Relaxed structures: Fm-3m Ag(110) on Cmcm Fe3Al2Si4(010)

6 cells of Ag(110) on 2 of Fe3Al2Si4(010), with [1-1-1] along [100]; the film is strained by +2.4% and −0.4% in the plane and −0.5% along its normal. The learned potential PET-MAD placed the film on the substrate, for up to three pairs of terminations. DFT then relaxed up to 6 Å on each side of the interface, with the rest of the substrate held and the rest of the film rigid, and the same atoms of each slab alone.

The interface (Ag48Al16Fe24Si32), relaxed in r2SCAN+rVV10:
120
Lattice="7.2413 0 0 0 9.9613 0 0 0 35.84" pbc="T T F"
Si 0 7.465 6.783
Si 3.62 7.465 6.783
Al 1.809 1.132 6.93
Al 5.429 1.132 6.93
Al 1.805 3.851 6.93
Al 5.426 3.851 6.93
Fe 0.001 2.492 7.969
Fe 3.621 2.492 7.969
Fe 1.806 6.24 8.005
Fe 5.426 6.24 8.005
Fe 1.807 8.706 8.001
Fe 5.428 8.706 8.001
Si 3.62 0.136 8.298
Si 7.24 0.136 8.298
Si 3.619 4.848 8.299
Si 7.239 4.848 8.299
Si 0 7.475 9.102
Si 3.62 7.475 9.102
Si 1.81 2.491 9.328
Si 5.431 2.491 9.328
Si 1.809 5.119 10.017
Si 5.43 5.119 10.017
Si 1.809 9.823 10.017
Si 5.43 9.823 10.017
Fe 3.62 1.246 10.386
Fe 7.24 1.246 10.386
Fe -0.001 3.737 10.388
Fe 3.62 3.737 10.388
Fe 1.81 7.473 10.432
Fe 5.431 7.473 10.432
Al 0 6.062 11.508
Al 3.62 6.062 11.508
Al 3.62 8.885 11.509
Al 7.24 8.885 11.509
Si 1.809 2.492 11.655
Si 5.43 2.492 11.655
Si 1.809 7.47 12.759
Si 5.431 7.473 12.758
Al 3.62 1.092 12.899
Al 7.239 1.094 12.903
Al 0.003 3.891 12.891
Al 3.618 3.897 12.9
Fe 1.845 2.493 14
Fe 5.395 2.478 14.007
Fe 3.623 6.213 14.033
Fe 7.237 6.217 14.012
Fe 0.006 8.71 14.005
Fe 3.613 8.706 14.017
Si 1.818 0.127 14.39
Si 5.419 0.103 14.381
Si 5.438 4.838 14.402
Si 1.804 4.855 14.408
Si 1.809 7.465 15.119
Si 5.431 7.451 15.114
Si 0.001 2.537 15.257
Si 3.618 2.56 15.455
Si 7.24 9.783 16.043
Si 3.647 5.107 16.076
Si 7.219 5.174 16.084
Si 3.614 9.773 16.091
Fe 5.438 1.198 16.408
Fe 1.809 1.256 16.408
Fe 1.767 3.742 16.423
Fe 5.448 3.714 16.431
Fe 3.622 7.48 16.449
Fe 7.24 7.462 16.44
Si 7.128 2.3 17.545
Al 1.966 5.988 17.607
Al 5.487 8.808 17.594
Al 1.705 8.98 17.615
Si 3.706 1.834 17.733
Al 5.268 6.15 17.733
Ag 7.047 4.567 18.64
Ag 4.145 3.958 19.006
Ag 6.229 0.671 19.201
Ag 1.679 2.242 19.159
Ag 0.564 7.208 19.223
Ag 3.46 8.159 19.191
Ag 3.874 1.277 20.535
Ag 1.729 4.744 20.542
Ag 1.364 9.636 20.469
Ag 5.894 8.259 20.628
Ag 6.396 2.994 20.724
Ag 4.119 6.114 20.708
Ag 6.494 5.536 21.902
Ag 1.482 7.19 21.947
Ag 1.529 2.17 21.999
Ag 3.968 3.724 22.021
Ag 3.706 8.838 22.048
Ag 6.284 0.583 22.08
Ag 1.534 4.669 23.422
Ag 6.305 7.968 23.418
Ag 1.418 9.664 23.439
Ag 3.885 1.316 23.468
Ag 6.338 3.063 23.5
Ag 3.923 6.327 23.457
Ag 6.316 0.521 24.874
Ag 1.489 2.181 24.874
Ag 3.902 3.841 24.874
Ag 6.316 5.502 24.874
Ag 1.489 7.162 24.874
Ag 3.902 8.822 24.874
Ag 3.907 1.353 26.285
Ag 6.321 3.014 26.285
Ag 1.493 4.674 26.285
Ag 3.907 6.334 26.285
Ag 6.321 7.994 26.285
Ag 1.493 9.655 26.285
Ag 6.319 0.523 27.781
Ag 1.491 2.183 27.781
Ag 3.905 3.843 27.781
Ag 6.319 5.503 27.781
Ag 1.491 7.164 27.781
Ag 3.905 8.824 27.781
Ag 3.904 1.353 29.082
Ag 6.317 3.013 29.082
Ag 1.49 4.674 29.082
Ag 3.904 6.334 29.082
Ag 6.317 7.994 29.082
Ag 1.49 9.654 29.082

The strained slab of Fm-3m Ag(110) alone (Ag48), relaxed in r2SCAN+rVV10:
48
Lattice="7.2413 0 0 0 9.9613 0 0 0 23.04" pbc="T T F"
Ag 6.305 0.492 6.591
Ag 1.473 2.154 6.591
Ag 3.887 3.814 6.591
Ag 6.308 5.471 6.591
Ag 1.483 7.129 6.591
Ag 3.897 8.79 6.59
Ag 3.891 1.321 7.889
Ag 6.301 2.981 7.893
Ag 1.478 4.642 7.896
Ag 3.895 6.302 7.894
Ag 6.311 7.961 7.89
Ag 1.482 9.621 7.889
Ag 6.312 0.488 9.394
Ag 1.48 2.152 9.394
Ag 3.894 3.81 9.394
Ag 6.306 5.47 9.394
Ag 1.478 7.135 9.394
Ag 3.897 8.791 9.392
Ag 3.896 1.319 10.796
Ag 6.307 2.979 10.798
Ag 1.48 4.642 10.799
Ag 3.891 6.301 10.797
Ag 6.306 7.961 10.8
Ag 1.483 9.621 10.799
Ag 6.308 0.489 12.241
Ag 1.481 2.15 12.241
Ag 3.894 3.81 12.241
Ag 6.308 5.47 12.241
Ag 1.481 7.13 12.241
Ag 3.894 8.79 12.241
Ag 3.899 1.322 13.652
Ag 6.313 2.982 13.652
Ag 1.485 4.642 13.652
Ag 3.899 6.302 13.652
Ag 6.313 7.963 13.652
Ag 1.485 9.623 13.652
Ag 6.311 0.491 15.149
Ag 1.483 2.151 15.149
Ag 3.897 3.812 15.149
Ag 6.311 5.472 15.149
Ag 1.483 7.132 15.149
Ag 3.897 8.792 15.149
Ag 3.895 1.321 16.45
Ag 6.309 2.982 16.45
Ag 1.482 4.642 16.45
Ag 3.895 6.302 16.45
Ag 6.309 7.962 16.45
Ag 1.482 9.623 16.45

The interface (Ag48Al16Fe24Si32), relaxed in r2SCAN+rVV10:
120
Lattice="7.2413 0 0 0 9.9613 0 0 0 35.84" pbc="T T F"
Al 1.806 1.146 6.629
Al 5.427 1.146 6.629
Al 1.803 3.837 6.631
Al 5.424 3.837 6.631
Fe 3.619 2.492 7.664
Fe 7.24 2.492 7.664
Fe 1.807 6.177 7.683
Fe 5.428 6.177 7.683
Fe 1.808 8.769 7.677
Fe 5.429 8.769 7.677
Si 3.62 0.133 7.974
Si 7.24 0.133 7.974
Si 3.618 4.85 7.976
Si 7.238 4.85 7.976
Si 3.62 7.472 8.448
Si 7.24 7.472 8.448
Si 1.81 2.491 9.01
Si 5.43 2.491 9.01
Si 1.81 5.134 9.676
Si 5.43 5.134 9.676
Si 1.809 9.807 9.674
Si 5.43 9.807 9.674
Fe 3.619 1.243 10.062
Fe 7.239 1.243 10.062
Fe 3.62 3.739 10.064
Fe 7.24 3.739 10.064
Fe 1.81 7.474 10.08
Fe 5.431 7.474 10.08
Al 0 6.086 11.142
Al 3.62 6.086 11.142
Al 3.62 8.861 11.143
Al 7.24 8.861 11.143
Si 1.808 2.491 11.325
Si 5.429 2.491 11.325
Si 1.81 7.471 12.395
Si 5.431 7.471 12.395
Al 0.003 1.087 12.561
Al 3.619 1.089 12.551
Al 3.615 3.895 12.56
Al 7.24 3.893 12.551
Fe 1.809 2.49 13.7
Fe 5.429 2.49 13.687
Fe 3.621 6.208 13.67
Fe 7.235 6.228 13.669
Fe 3.625 8.714 13.67
Fe 7.239 8.734 13.671
Si 1.824 0.131 14.043
Si 5.426 0.137 14.037
Si 5.434 4.844 14.037
Si 1.794 4.851 14.042
Si 1.809 7.471 14.724
Si 5.43 7.471 14.765
Si 3.629 2.458 15.082
Si 7.23 2.521 15.082
Si 3.624 5.089 15.681
Si 7.206 5.145 15.721
Si 3.653 9.795 15.722
Si 7.236 9.851 15.682
Fe 1.857 1.229 16.11
Fe 5.444 1.23 16.125
Fe 5.415 3.749 16.125
Fe 1.76 3.75 16.109
Fe 0.017 7.481 16.051
Fe 3.601 7.459 16.05
Al 1.867 6.002 17.157
Al 5.366 6.059 17.232
Al 1.751 8.937 17.158
Al 5.493 8.88 17.234
Si 0.109 1.93 17.444
Si 3.508 3.051 17.443
Si 0.111 7.274 18.319
Si 3.508 7.662 18.32
Ag 2.946 0.862 18.841
Ag 0.66 4.116 18.841
Ag 5.424 2.482 18.934
Ag 3.036 5.535 19.517
Ag 0.587 9.387 19.527
Ag 5.43 7.457 19.749
Ag 0.487 1.867 20.619
Ag 3.11 3.098 20.628
Ag 5.286 0.14 20.697
Ag 5.559 4.814 20.707
Ag 0.65 6.558 20.769
Ag 2.962 8.346 20.774
Ag 2.864 0.807 22.123
Ag 0.724 4.139 22.135
Ag 5.417 2.472 22.173
Ag 3.091 5.765 22.239
Ag 0.497 9.132 22.24
Ag 5.415 7.449 22.375
Ag 5.349 0.02 23.611
Ag 0.567 1.661 23.609
Ag 3.021 3.276 23.612
Ag 5.477 4.92 23.616
Ag 0.626 6.608 23.617
Ag 2.96 8.294 23.616
Ag 3 0.809 25.065
Ag 5.414 2.47 25.065
Ag 0.586 4.13 25.065
Ag 3 5.79 25.065
Ag 5.414 7.45 25.065
Ag 0.586 9.11 25.065
Ag 0.591 1.642 26.476
Ag 3.005 3.302 26.476
Ag 5.418 4.962 26.476
Ag 0.591 6.622 26.476
Ag 3.005 8.283 26.476
Ag 5.418 9.943 26.476
Ag 3.002 0.811 27.973
Ag 5.416 2.471 27.973
Ag 0.589 4.132 27.973
Ag 3.002 5.792 27.973
Ag 5.416 7.452 27.973
Ag 0.589 9.112 27.973
Ag 0.587 1.641 29.273
Ag 3.001 3.302 29.273
Ag 5.415 4.962 29.273
Ag 0.587 6.622 29.273
Ag 3.001 8.282 29.273
Ag 5.415 9.943 29.273
